Relaxed structures: Mg2Ag3In

Films of Mg2Ag3In with (10-10) faces were cut to different thicknesses. Each has the bulk's composition, and bare surfaces. Indices refer to the conventional cell of the ordered crystal (P-3m1). On the cubic axes of the simpler crystal in which Mg and In aren't told apart, (10-10) is of the type {211}. The in-plane lattice was held at the bulk's, and all atoms relaxed.

The (10-10) surface of Mg2Ag3In (P-3m1), 4.1 Å film, relaxed in r2SCAN:
6
Lattice="4.7148 0 0 0 5.7606 0 0 0 15.7028" pbc="T T F"
Mg 0 1.09 6.511
Ag 0 4.037 6.596
Ag 2.357 0 7.851
In 2.357 2.88 7.851
Ag 0 1.724 9.107
Mg 0 4.671 9.192

The (10-10) surface of Mg2Ag3In (P-3m1), 4.1 Å film, relaxed in PBEsol:
6
Lattice="4.6812 0 0 0 5.7204 0 0 0 15.7028" pbc="T T F"
Mg 0 1.046 6.467
Ag 0 3.985 6.659
Ag 2.341 0 7.851
In 2.341 2.86 7.851
Ag 0 1.736 9.044
Mg 0 4.674 9.236

The (10-10) surface of Mg2Ag3In (P-3m1), 8.1 Å film, relaxed in r2SCAN:
12
Lattice="4.7148 0 0 0 5.7606 0 0 0 19.7569" pbc="T T F"
Mg 0 0.78 6.793
Ag 0 3.745 6.936
In 2.357 2.383 7.532
Ag 2.357 5.243 7.701
Mg 0 4.935 9.433
Ag 0 2.095 9.488
Mg 2.357 0.825 10.323
Ag 2.357 3.666 10.269
Ag 0 0.518 12.056
In 0 3.378 12.225
Ag 2.357 2.016 12.821
Mg 2.357 4.981 12.964

The (10-10) surface of Mg2Ag3In (P-3m1), 8.1 Å film, relaxed in PBEsol:
12
Lattice="4.6812 0 0 0 5.7204 0 0 0 19.7569" pbc="T T F"
Mg 0 0.765 6.779
Ag 0 3.708 6.957
In 2.341 2.363 7.568
Ag 2.341 5.203 7.715
Mg 0 4.905 9.429
Ag 0 2.082 9.481
Mg 2.341 0.816 10.328
Ag 2.341 3.639 10.275
Ag 0 0.517 12.042
In 0 3.358 12.189
Ag 2.341 2.013 12.8
Mg 2.341 4.955 12.978

The (10-10) surface of Mg2Ag3In (P-3m1), 12.2 Å film, relaxed in r2SCAN:
18
Lattice="4.7148 0 0 0 5.7606 0 0 0 23.8111" pbc="T T F"
Mg 0 0.839 6.64
Ag 0 3.814 6.794
In 2.357 2.491 7.553
Ag 2.357 5.354 7.672
Ag 0 1.982 9.268
Mg 0 4.872 9.272
Ag 2.357 3.809 10.423
Mg 2.357 0.923 10.513
Ag 0 0 11.906
In 0 2.88 11.906
Mg 2.357 4.837 13.298
Ag 2.357 1.951 13.388
Mg 0 0.889 14.539
Ag 0 3.779 14.543
Ag 2.357 0.406 16.139
In 2.357 3.27 16.258
Ag 0 1.947 17.017
Mg 0 4.922 17.171

The (10-10) surface of Mg2Ag3In (P-3m1), 12.2 Å film, relaxed in PBEsol:
18
Lattice="4.6812 0 0 0 5.7204 0 0 0 23.8111" pbc="T T F"
Mg 0 0.835 6.645
Ag 0 3.788 6.824
In 2.341 2.488 7.598
Ag 2.341 5.33 7.697
Ag 0 1.976 9.277
Mg 0 4.843 9.286
Ag 2.341 3.786 10.434
Mg 2.341 0.921 10.524
Ag 0 0 11.906
In 0 2.86 11.906
Mg 2.341 4.8 13.287
Ag 2.341 1.935 13.377
Mg 0 0.877 14.525
Ag 0 3.744 14.534
Ag 2.341 0.391 16.114
In 2.341 3.233 16.213
Ag 0 1.932 16.987
Mg 0 4.885 17.166

The (10-10) surface of Mg2Ag3In (P-3m1), 16.2 Å film, relaxed in r2SCAN:
24
Lattice="4.7148 0 0 0 5.7606 0 0 0 27.8652" pbc="T T F"
Mg 0 0.597 6.745
Ag 0 3.565 6.885
In 2.357 2.222 7.578
Ag 2.357 5.074 7.691
Ag 0 1.814 9.396
Mg 0 4.687 9.366
Mg 2.357 0.649 10.431
Ag 2.357 3.492 10.38
Ag 0 0.084 12.008
In 0 2.95 12.02
Ag 2.357 1.691 13.121
Mg 2.357 4.642 13.167
Mg 0 1.119 14.699
Ag 0 4.07 14.744
In 2.357 2.81 15.845
Ag 2.357 5.676 15.857
Mg 0 5.112 17.434
Ag 0 2.268 17.485
Mg 2.357 1.074 18.499
Ag 2.357 3.947 18.469
Ag 0 0.686 20.175
In 0 3.538 20.288
Ag 2.357 2.195 20.98
Mg 2.357 5.164 21.12

The (10-10) surface of Mg2Ag3In (P-3m1), 16.2 Å film, relaxed in PBEsol:
24
Lattice="4.6812 0 0 0 5.7204 0 0 0 27.8652" pbc="T T F"
Mg 0 0.572 6.769
Ag 0 3.516 6.938
In 2.341 2.192 7.641
Ag 2.341 5.025 7.734
Ag 0 1.796 9.433
Mg 0 4.649 9.398
Ag 2.341 3.447 10.407
Mg 2.341 0.625 10.457
Ag 0 0.09 12.023
In 0 2.935 12.04
Ag 2.341 1.675 13.117
Mg 2.341 4.606 13.173
Mg 0 1.115 14.693
Ag 0 4.045 14.748
In 2.341 2.785 15.825
Ag 2.341 5.631 15.842
Mg 0 5.095 17.408
Ag 0 2.273 17.458
Ag 2.341 3.924 18.432
Mg 2.341 1.072 18.467
Ag 0 0.696 20.131
In 0 3.528 20.225
Ag 2.341 2.204 20.927
Mg 2.341 5.149 21.096
